Relaxed point defects in Cu2CdGeSeS3 (Cm)

Each is one defect in a periodic cell, named by the atoms that it adds and removes. Nearby atoms may have rearranged, and its site needn't be the most stable one. Unless it was free, the lattice is the bulk crystal's, which may come from another functional.

One interstitial C atom (CCd6Cu12Ge6S18Se6, charge +2), relaxed in r2SCAN:
49
Lattice="3.8793 -7.861 -5.3175 3.9934 -7.861 5.3078 -7.8726 -7.861 0.0097" pbc="T T T"
S -2.067 -13.483 -4.186
S 1.814 -9.59 -4.149
Cd -1.908 -15.64 -2.892
Cd 1.896 -11.766 -2.783
Ge 1.83 -7.806 -2.77
Ge -2.084 -11.748 -2.745
Ge 5.632 -11.592 -2.683
Se 3.779 -7.942 -1.406
Se -0.321 -19.584 -1.292
S 0.081 -15.705 -1.343
S -3.839 -11.797 -1.296
Se -0.238 -11.744 -1.256
S 3.926 -11.692 -1.25
S 0.081 -7.821 -1.307
Se 3.652 -15.635 -1.2
Se -4.154 -7.842 -1.217
Se -0.23 -3.919 -1.213
Cu -3.678 -13.785 -0.208
Cu -0.054 -21.627 0.022
Cu 3.885 -17.775 -0.024
Cu -0.064 -17.536 0.025
Cu -0.034 -13.835 -0.034
Cu 3.901 -13.557 0.048
Cu -3.976 -9.932 0.024
Cu -0.071 -9.681 0.011
Cu -3.919 -5.76 0.019
Cu -0.098 -1.791 -0.01
Cu 3.849 -9.859 0.098
Cu 0.175 -5.991 0.12
S 2.339 -6.486 1
S 1.898 -17.859 1.142
S -5.992 -9.954 1.118
S -2.052 -17.461 1.193
S -1.949 -13.901 1.221
S 5.853 -13.883 1.162
S 1.894 -13.625 1.16
S 1.869 -10.094 1.186
S -2.033 -9.613 1.181
S -1.971 -6.064 1.163
C 1.412 -5.252 1.422
Cd -1.948 -19.608 2.574
Cd 1.97 -15.755 2.557
Ge -1.999 -15.705 2.596
Ge 1.889 -11.892 2.576
Cd -1.982 -11.733 2.596
Ge -2.029 -7.843 2.574
Cd 1.985 -8.417 3.016
S -3.733 -15.628 4.049
S 0.144 -11.784 3.997

One interstitial C atom (CCd6Cu12Ge6S18Se6, charge +4), loosely relaxed in r2SCAN:
49
Lattice="3.8793 -7.861 -5.3175 3.9934 -7.861 5.3078 -7.8726 -7.861 0.0097" pbc="T T T"
S 1.896 -9.523 -4.211
S -2.067 -13.548 -4.128
Cd 1.886 -11.671 -2.79
Cd -2.054 -15.677 -2.745
Ge -2.041 -11.77 -2.739
Ge 1.825 -7.752 -2.746
Ge -2.045 -19.399 -2.546
Se 3.902 -15.067 -1.867
S 0.111 -15.718 -1.323
S -3.813 -11.771 -1.327
S 3.979 -11.614 -1.317
S 0.107 -7.867 -1.31
Se -4.134 -7.848 -1.253
Se -0.171 -19.557 -1.163
Se -0.2 -11.766 -1.236
Se 3.664 -7.906 -1.246
Se -0.23 -3.999 -1.216
Cu -3.57 -13.739 -0.296
Cu -4.085 -5.72 -0.098
Cu -0.027 -21.643 0.047
Cu -0.043 -13.86 -0.022
Cu 3.962 -13.446 0.003
Cu -3.911 -9.93 0.003
Cu 0.045 -9.723 0.022
Cu 0.076 -1.843 0.014
Cu 4.047 -18.139 0.131
Cu 0.026 -17.517 0.094
Cu 3.89 -9.904 0.15
Cu -0.147 -6.023 0.164
S 2.028 -17.878 1.114
S 5.873 -13.856 1.149
S 1.966 -13.748 1.056
S -1.962 -9.561 1.106
S -2.2 -5.943 1.083
S -2.002 -17.455 1.19
S -1.957 -13.901 1.204
S -5.87 -9.989 1.167
S 1.927 -10.117 1.266
S 1.959 -5.716 1.423
C 0.637 -6.62 1.798
Ge -2.208 -7.786 2.416
Ge 1.941 -12.018 2.483
Cd -2.021 -11.711 2.48
Cd -1.931 -19.596 2.586
Cd 2.006 -15.803 2.58
Ge -1.997 -15.689 2.588
Cd 2.067 -8.993 3.499
S 0.128 -11.807 3.844
S -3.708 -15.63 4.055

One interstitial C atom (CCd6Cu12Ge6S18Se6), relaxed in r2SCAN:
49
Lattice="3.8793 -7.861 -5.3175 3.9934 -7.861 5.3078 -7.8726 -7.861 0.0097" pbc="T T T"
S -2.149 -13.487 -4.177
S 1.789 -9.597 -4.133
Cd -1.96 -15.62 -2.834
Cd 1.898 -11.777 -2.775
Ge -2.116 -11.744 -2.755
Ge 5.626 -11.644 -2.784
Cd -1.923 -7.901 -2.651
Ge 1.829 -7.816 -2.723
Se 3.763 -7.931 -1.352
Se -0.331 -19.591 -1.306
S 0.078 -15.728 -1.338
Se 3.684 -15.661 -1.282
S -3.862 -11.787 -1.302
Se -0.261 -11.76 -1.269
S 3.932 -11.699 -1.29
Se -4.158 -7.868 -1.254
S 0.155 -7.724 -1.213
Se -0.29 -3.872 -1.237
Cu -3.566 -13.755 -0.246
Cu 0.133 -13.861 -0.055
Cu -0.09 -21.661 -0.036
Cu 3.867 -17.774 -0.033
Cu -0.061 -17.575 0.002
Cu 3.941 -13.585 -0.029
Cu -3.986 -9.933 0.035
Cu -0.087 -9.653 -0.049
Cu -4.082 -5.782 -0.047
Cu -0.103 -1.803 0.037
Cu 3.882 -9.897 0.083
Cu -0.103 -5.638 0.404
S 1.85 -10.176 1.1
S -5.99 -9.888 1.135
S 1.901 -17.827 1.168
S -2.035 -17.505 1.195
S -1.798 -13.953 1.159
S 5.851 -13.913 1.161
S 1.987 -13.666 1.194
S -2.031 -9.635 1.172
S -2.175 -6.076 1.161
C 1.444 -5.354 1.394
S 2.828 -6.265 1.477
Cd -2.052 -11.811 2.544
Ge -2.01 -15.723 2.575
Ge 1.854 -11.891 2.564
Cd 5.878 -11.801 2.583
Ge -2.059 -7.857 2.556
Cd 1.983 -8.319 2.727
S -3.744 -15.696 4.045
S 0.081 -11.787 3.967

One interstitial C atom (CCd6Cu12Ge6S18Se6, charge -2), loosely relaxed in r2SCAN:
49
Lattice="3.8793 -7.861 -5.3175 3.9934 -7.861 5.3078 -7.8726 -7.861 0.0097" pbc="T T T"
S -1.992 -13.302 -4.202
S 1.736 -9.617 -4.118
Cd -2.214 -15.404 -2.941
Ge -2.074 -11.322 -2.842
Cd 1.911 -11.76 -2.678
Ge 1.792 -7.872 -2.678
Ge 2.139 -15.626 -2.576
Cd -5.827 -11.865 -2.409
S -0.5 -16.569 -1.659
Se 4.216 -15.441 -1.419
Se -0.2 -19.969 -1.302
S 4.084 -11.731 -1.344
S -0.002 -7.893 -1.331
S -3.686 -11.799 -1.174
Se -0.223 -11.824 -1.23
Se -4.001 -7.855 -1.202
Se 3.664 -7.845 -1.238
Se -0.25 -3.94 -1.152
C 0.908 -15.663 -1.035
Cu 0.359 -13.939 -0.305
Cu 3.854 -17.516 -0.243
Cu 3.949 -9.911 0.009
Cu -0.052 -9.757 0.022
Cu -0.01 -6.081 0.034
Cu -3.856 -5.717 0.018
Cu -0.338 -18.051 0.136
Cu -3.761 -13.679 0.111
Cu 4.047 -13.522 0.088
Cu -3.924 -9.929 0.116
Cu -0.134 -1.887 0.113
Cu 0.068 -21.928 0.186
S 1.632 -16.901 0.199
S 1.947 -9.953 1.141
S 1.982 -5.616 1.058
S -1.799 -14.059 1.162
S 2.032 -13.412 1.175
S -5.988 -9.97 1.162
S -1.942 -6.051 1.25
S 5.938 -13.905 1.307
S -1.941 -9.586 1.29
S -2.115 -17.653 1.401
Cd 2.37 -7.769 2.325
Cd 2 -15.687 2.376
Cd -1.899 -11.821 2.51
Ge 1.947 -3.886 2.536
Ge -1.877 -15.772 2.644
Ge 1.964 -11.691 2.594
S -3.661 -15.802 4.045
S 0.19 -11.686 4.013

One interstitial C atom (CCd6Cu12Ge6S18Se6, charge -1, atomic moments summing to 0.7 μB), loosely relaxed in r2SCAN:
49
Lattice="3.8793 -7.861 -5.3175 3.9934 -7.861 5.3078 -7.8726 -7.861 0.0097" pbc="T T T"
S -1.991 -13.262 -4.227
S 1.774 -9.626 -4.13
Cd -2.235 -15.481 -3.184
Ge -2.018 -11.339 -2.774
Cd 1.906 -11.756 -2.687
Ge 1.835 -7.872 -2.703
Cd -5.795 -11.903 -2.423
Se 4.224 -15.459 -1.45
Se -0.228 -19.779 -1.304
S 4.071 -11.718 -1.348
S 0.06 -7.93 -1.319
Se 3.747 -7.843 -1.293
S -0.675 -16.024 -1.245
Se -0.202 -11.932 -1.201
S -3.669 -11.814 -1.167
Se -3.985 -7.86 -1.201
Se -0.24 -3.946 -1.196
C 1.046 -15.743 -1.049
Cu 3.925 -17.527 -0.262
Cu 0.146 -14.134 -0.134
Cu 4.005 -13.537 0.043
Cu 3.949 -9.892 0.001
Cu -0.043 -9.832 -0.017
Cu -0.03 -6.08 -0.001
Cu -3.867 -5.729 0.01
Cu 0.042 -21.787 0.137
Cu -0.425 -17.92 0.149
Cu -3.784 -13.703 0.113
Cu -3.886 -9.933 0.102
Cu -0.097 -1.87 0.054
S 1.672 -16.981 0.153
S 1.97 -5.619 1.049
S -5.946 -9.986 1.131
S 1.944 -10.007 1.119
S 2.003 -13.52 1.169
S -1.953 -6.063 1.24
S -1.869 -14.001 1.278
S 5.913 -13.906 1.268
S -1.93 -9.591 1.276
S -2.167 -17.636 1.471
Cd 2.383 -7.803 2.28
Cd 2.05 -15.837 2.4
Ge 1.921 -3.893 2.528
Cd -1.881 -11.774 2.589
Ge 1.968 -11.749 2.557
Ge -1.899 -15.759 2.703
Ge -1.692 -7.784 2.68
S 0.228 -11.702 4.008
S -3.694 -15.726 4.068

One interstitial C atom (CCd6Cu12Ge6S18Se6, charge +1, atomic moments summing to 0.8 μB), loosely relaxed in r2SCAN:
49
Lattice="3.8793 -7.861 -5.3175 3.9934 -7.861 5.3078 -7.8726 -7.861 0.0097" pbc="T T T"
S -2.112 -13.496 -4.173
S 1.807 -9.578 -4.124
Cd -1.92 -15.672 -2.893
Cd 1.877 -11.746 -2.753
Ge 5.618 -11.676 -2.76
Ge -2.094 -11.752 -2.744
Cd -1.953 -7.907 -2.69
Ge 1.841 -7.795 -2.724
Se 3.806 -7.932 -1.391
Se -0.332 -19.616 -1.333
S 0.072 -15.724 -1.341
S -3.849 -11.79 -1.304
S 3.929 -11.721 -1.283
Se -0.263 -3.86 -1.253
Se 3.651 -15.646 -1.22
Se -0.255 -11.737 -1.24
Se -4.145 -7.852 -1.232
S 0.13 -7.726 -1.242
Cu -3.586 -13.755 -0.229
Cu -0.073 -21.633 0.005
Cu 3.876 -17.77 0.003
Cu -0.066 -17.581 -0.018
Cu 0.052 -13.854 -0.048
Cu 3.921 -13.57 0.035
Cu -3.976 -9.932 0.029
Cu -0.066 -9.627 -0.018
Cu -4.016 -5.753 -0.027
Cu -0.104 -1.783 0.012
Cu 3.875 -9.889 0.064
Cu -0.054 -5.772 0.233
S 1.87 -10.115 1.137
S -5.995 -9.97 1.107
S 1.885 -17.851 1.158
S -2.037 -17.474 1.18
S -1.853 -13.923 1.204
S 5.855 -13.893 1.171
S 1.937 -13.646 1.183
S -2.027 -9.611 1.175
S 2.612 -6.446 1.223
S -2.109 -6.045 1.188
C 1.405 -5.37 1.375
Ge -1.993 -15.715 2.587
Ge 1.864 -11.879 2.556
Cd -2.015 -11.761 2.568
Cd 5.909 -11.76 2.562
Ge -2.052 -7.846 2.57
Cd 1.981 -8.413 2.952
S 0.112 -11.766 3.981
S -3.728 -15.644 4.053

One interstitial C atom (CCd6Cu12Ge6S18Se6, charge +3, atomic moments summing to 0.8 μB), loosely relaxed in r2SCAN:
49
Lattice="3.8793 -7.861 -5.3175 3.9934 -7.861 5.3078 -7.8726 -7.861 0.0097" pbc="T T T"
S 1.919 -9.528 -4.202
S -2.077 -13.549 -4.112
Cd 1.915 -11.684 -2.782
Cd -2.043 -15.691 -2.733
Ge -2.03 -11.763 -2.74
Ge 1.834 -7.752 -2.742
Ge -2.043 -19.448 -2.56
Se 3.895 -15.059 -1.841
S 0.119 -15.714 -1.312
S -3.804 -11.749 -1.332
S 3.99 -11.609 -1.313
S 0.096 -7.885 -1.334
Se -4.145 -7.829 -1.262
Se -0.17 -19.558 -1.166
Se -0.182 -11.761 -1.245
Se 3.668 -7.891 -1.241
Se -0.235 -4.001 -1.205
Cu -3.564 -13.715 -0.318
Cu -4.105 -5.714 -0.093
Cu -0.023 -21.646 0.047
Cu -0.033 -13.848 -0.027
Cu 3.966 -13.442 0.015
Cu -3.927 -9.909 -0.004
Cu 0.047 -9.722 0.034
Cu 0.092 -1.838 -0.018
Cu 4.065 -18.129 0.136
Cu 0.017 -17.512 0.086
Cu 3.9 -9.891 0.156
Cu -0.191 -6.079 0.153
S 2.027 -17.875 1.108
S 1.964 -13.72 1.066
S -1.974 -9.569 1.11
S -2.22 -5.953 1.106
S -1.994 -17.454 1.201
S -1.961 -13.897 1.194
S 5.876 -13.854 1.153
S -5.874 -9.993 1.177
S 1.934 -10.117 1.255
S 1.932 -5.707 1.403
C 0.655 -6.71 1.768
Ge -2.19 -7.796 2.434
Ge 1.948 -12.001 2.494
Cd -2.025 -11.715 2.485
Cd -1.936 -19.596 2.598
Cd 1.992 -15.798 2.565
Ge -2.007 -15.682 2.58
Cd 2.039 -8.984 3.497
S 0.13 -11.798 3.854
S -3.72 -15.62 4.044
